Relaxed structures from a DFT study of vanadium on W's site in free-standing monolayer WS2 (2H) under 2% biaxial tension

They can include metastable forms and reference structures, such as a clean host or a free molecule. Learned potentials proposed many of the starting structures, and made any amorphous part.

A slab (S72VW35, charge +1), relaxed in rev-vdW-DF2:
108
Lattice="19.4202 0 0 -9.7101 16.8184 0 0 0 19" pbc="T T F"
S 9.71 1.868 7.947
S 12.947 1.868 7.949
S 8.091 4.672 7.949
S 11.328 4.672 7.948
S 14.566 4.673 7.95
S -3.236 7.479 7.948
S 0 7.482 7.949
S 3.236 7.479 7.95
S 6.472 7.475 7.95
S 9.709 7.475 7.949
S 12.947 7.475 7.948
S -4.852 10.276 7.947
S -1.616 10.278 7.947
S 1.617 10.278 7.947
S 4.851 10.276 7.949
S 11.329 10.278 7.95
S -3.23 13.077 7.946
S 0.001 13.078 7.946
S 3.231 13.077 7.947
S -1.615 15.881 7.947
S 1.616 15.881 7.946
S 4.849 15.878 7.95
S 0.002 1.842 7.988
S 3.234 1.868 7.955
S 6.474 1.868 7.951
S 16.189 1.867 7.953
S -1.616 4.681 7.952
S 1.617 4.68 7.954
S 4.854 4.673 7.953
S 8.09 10.278 7.951
S -6.465 13.079 7.951
S 6.466 13.078 7.951
S 9.71 13.085 7.953
S -8.115 15.899 7.989
S -4.848 15.879 7.951
S 8.118 15.899 7.988
V 0.003 0 9.5
W -1.614 2.81 9.5
W 1.615 2.81 9.502
W 4.852 2.801 9.502
W 8.093 2.803 9.5
W 11.328 2.802 9.499
W 14.57 2.8 9.498
W -3.237 5.612 9.5
W 0 5.616 9.502
W 3.236 5.612 9.503
W 6.472 5.607 9.501
W 9.71 5.606 9.5
W 12.947 5.607 9.499
W -4.854 8.41 9.499
W -1.618 8.413 9.5
W 1.617 8.413 9.501
W 4.853 8.411 9.502
W 8.091 8.41 9.501
W 11.329 8.409 9.499
W -6.469 11.21 9.499
W -3.233 11.21 9.499
W 0 11.212 9.5
W 3.233 11.211 9.5
W 6.469 11.21 9.5
W 9.71 11.217 9.5
W -8.083 14.015 9.499
W -4.846 14.01 9.499
W -1.615 14.012 9.499
W 1.616 14.013 9.499
W 4.847 14.011 9.499
W 8.084 14.016 9.499
W -6.468 16.812 9.501
W -3.231 16.815 9.5
W 0 16.816 9.499
W 3.232 16.816 9.498
W 6.47 16.812 9.498
S 0 1.84 11.013
S 3.235 1.867 11.048
S 12.947 1.867 11.048
S 16.187 1.866 11.045
S -1.617 4.68 11.049
S 14.566 4.672 11.049
S 8.09 10.279 11.05
S 11.33 10.278 11.049
S -6.465 13.078 11.048
S 6.466 13.08 11.048
S 9.71 13.085 11.046
S -8.114 15.897 11.011
S -4.848 15.877 11.048
S 4.849 15.879 11.047
S 8.118 15.899 11.011
S 6.475 1.867 11.05
S 9.711 1.868 11.051
S 1.616 4.68 11.051
S 4.854 4.673 11.051
S 8.092 4.672 11.052
S 11.329 4.671 11.05
S -3.237 7.479 11.052
S -0.001 7.483 11.054
S 3.236 7.48 11.054
S 6.473 7.476 11.053
S 9.71 7.475 11.051
S 12.947 7.475 11.051
S -4.852 10.276 11.051
S -1.617 10.279 11.053
S 1.617 10.28 11.053
S 4.851 10.278 11.053
S -3.23 13.077 11.052
S 0.001 13.079 11.052
S 3.231 13.078 11.052
S -1.614 15.881 11.051
S 1.616 15.882 11.05

A slab (S72VW35, net moment 1 μB), relaxed in rev-vdW-DF2:
108
Lattice="19.4202 0 0 -9.7101 16.8184 0 0 0 19" pbc="T T F"
S 6.473 1.867 7.949
S 9.71 1.868 7.947
S 12.948 1.868 7.948
S 4.853 4.672 7.95
S 8.091 4.672 7.948
S 11.329 4.672 7.947
S 14.567 4.672 7.949
S -3.236 7.478 7.947
S 0 7.481 7.947
S 3.236 7.477 7.947
S 6.473 7.475 7.948
S 9.71 7.475 7.948
S 12.947 7.475 7.947
S -4.853 10.277 7.947
S -1.617 10.278 7.946
S 1.617 10.278 7.946
S 4.852 10.277 7.946
S 8.091 10.279 7.949
S 11.329 10.279 7.949
S -6.467 13.079 7.95
S -3.231 13.078 7.946
S 0 13.079 7.945
S 3.232 13.078 7.945
S 6.467 13.08 7.949
S -4.851 15.879 7.949
S -1.616 15.882 7.946
S 1.616 15.882 7.946
S 4.85 15.879 7.948
S 0.001 1.841 7.986
S 3.232 1.866 7.953
S 16.19 1.866 7.952
S -1.616 4.679 7.95
S 1.616 4.678 7.951
S 9.711 13.086 7.952
S -8.116 15.898 7.987
S 8.116 15.898 7.986
V 0 0 9.503
W 9.71 -0.002 9.499
W -1.614 2.811 9.502
W 1.615 2.809 9.503
W 4.851 2.801 9.502
W 8.092 2.802 9.5
W 11.329 2.802 9.5
W 14.57 2.801 9.5
W -3.237 5.611 9.501
W 0 5.615 9.502
W 3.236 5.611 9.502
W 6.472 5.606 9.501
W 9.71 5.606 9.5
W 12.948 5.606 9.5
W -4.854 8.41 9.5
W -1.618 8.412 9.5
W 1.618 8.412 9.501
W 4.854 8.41 9.5
W 8.091 8.41 9.5
W 11.329 8.41 9.5
W -6.47 11.21 9.5
W -3.234 11.211 9.5
W 0 11.212 9.499
W 3.234 11.211 9.5
W 6.469 11.21 9.5
W 9.71 11.217 9.501
W -8.084 14.015 9.502
W -4.848 14.011 9.5
W -1.616 14.013 9.499
W 1.616 14.013 9.499
W 4.848 14.011 9.5
W 8.085 14.016 9.501
W -6.47 16.812 9.502
W -3.233 16.816 9.5
W 3.233 16.816 9.499
W 6.469 16.811 9.501
S 0 1.842 11.018
S 16.189 1.865 11.05
S -8.115 15.898 11.017
S 8.115 15.897 11.018
S 3.233 1.866 11.051
S 6.474 1.867 11.052
S 9.711 1.868 11.053
S 12.948 1.867 11.051
S -1.617 4.68 11.053
S 1.616 4.679 11.053
S 4.854 4.672 11.053
S 8.091 4.671 11.053
S 11.329 4.671 11.052
S 14.566 4.672 11.052
S -3.236 7.478 11.054
S 0 7.482 11.055
S 3.236 7.478 11.054
S 6.473 7.475 11.053
S 9.71 7.475 11.053
S 12.947 7.475 11.053
S -4.852 10.277 11.054
S -1.617 10.279 11.054
S 1.617 10.279 11.054
S 4.852 10.277 11.053
S 8.09 10.279 11.052
S 11.329 10.279 11.052
S -6.466 13.079 11.052
S -3.231 13.078 11.054
S 0.001 13.08 11.053
S 3.231 13.078 11.053
S 6.466 13.079 11.051
S 9.71 13.086 11.051
S -4.85 15.879 11.052
S -1.616 15.882 11.053
S 1.616 15.882 11.052
S 4.849 15.879 11.051

A slab (S72VW35, charge -1), relaxed in rev-vdW-DF2:
108
Lattice="19.4202 0 0 -9.7101 16.8184 0 0 0 19" pbc="T T F"
S 3.231 1.865 7.949
S 6.47 1.866 7.949
S 9.71 1.867 7.948
S 12.95 1.866 7.947
S 16.19 1.865 7.947
S -1.614 4.669 7.946
S 1.614 4.669 7.947
S 4.851 4.67 7.949
S 8.09 4.671 7.949
S 11.33 4.671 7.948
S 14.569 4.671 7.948
S -3.235 7.475 7.947
S 0 7.475 7.947
S 3.235 7.474 7.948
S 6.472 7.475 7.949
S 9.71 7.476 7.948
S 12.948 7.476 7.948
S -4.854 10.28 7.947
S -1.618 10.278 7.947
S 1.618 10.278 7.947
S 4.854 10.279 7.947
S 8.091 10.282 7.948
S 11.329 10.282 7.948
S -6.474 13.086 7.947
S -3.237 13.081 7.947
S 0 13.08 7.946
S 3.237 13.081 7.946
S 6.474 13.086 7.945
S 9.711 13.088 7.948
S -4.86 15.882 7.947
S -1.62 15.883 7.947
S 1.619 15.883 7.946
S 4.86 15.882 7.945
S 0.001 1.83 7.974
S -8.125 15.903 7.975
S 8.126 15.903 7.974
V 0 0 9.5
W -1.613 2.801 9.5
W 1.614 2.801 9.501
W 4.851 2.8 9.501
W 8.091 2.801 9.501
W 11.33 2.801 9.5
W 14.57 2.801 9.499
W -3.232 5.606 9.5
W 0 5.607 9.501
W 3.232 5.606 9.501
W 6.47 5.606 9.501
W 9.71 5.606 9.5
W 12.949 5.606 9.5
W -4.853 8.411 9.5
W -1.617 8.41 9.5
W 1.617 8.41 9.501
W 4.852 8.411 9.501
W 8.091 8.412 9.501
W 11.329 8.411 9.5
W -6.471 11.216 9.501
W -3.235 11.212 9.5
W 0 11.212 9.5
W 3.236 11.213 9.5
W 6.471 11.216 9.5
W 9.71 11.218 9.5
W -8.092 14.02 9.5
W -4.854 14.015 9.501
W -1.618 14.014 9.5
W 1.618 14.014 9.499
W 4.855 14.015 9.499
W 8.092 14.02 9.5
W -6.478 16.816 9.501
W -3.239 16.815 9.501
W 0 16.816 9.5
W 3.239 16.814 9.499
W 6.477 16.815 9.499
S 0 1.829 11.026
S -8.126 15.904 11.026
S 8.126 15.903 11.025
S 3.23 1.865 11.053
S 6.471 1.866 11.053
S 9.711 1.867 11.052
S 12.95 1.866 11.051
S 16.19 1.865 11.052
S -1.615 4.669 11.054
S 1.614 4.668 11.055
S 4.851 4.67 11.054
S 8.09 4.671 11.053
S 11.33 4.671 11.052
S 14.569 4.67 11.052
S -3.235 7.475 11.053
S 0 7.475 11.054
S 3.235 7.475 11.054
S 6.472 7.476 11.053
S 9.71 7.476 11.053
S 12.948 7.476 11.053
S -4.854 10.279 11.054
S -1.618 10.278 11.054
S 1.618 10.278 11.054
S 4.854 10.28 11.053
S 8.091 10.282 11.052
S 11.329 10.282 11.052
S -6.474 13.086 11.055
S -3.236 13.081 11.054
S 0.001 13.08 11.053
S 3.237 13.081 11.052
S 6.474 13.087 11.053
S 9.71 13.089 11.053
S -4.86 15.882 11.055
S -1.619 15.882 11.053
S 1.62 15.882 11.052
S 4.86 15.882 11.053
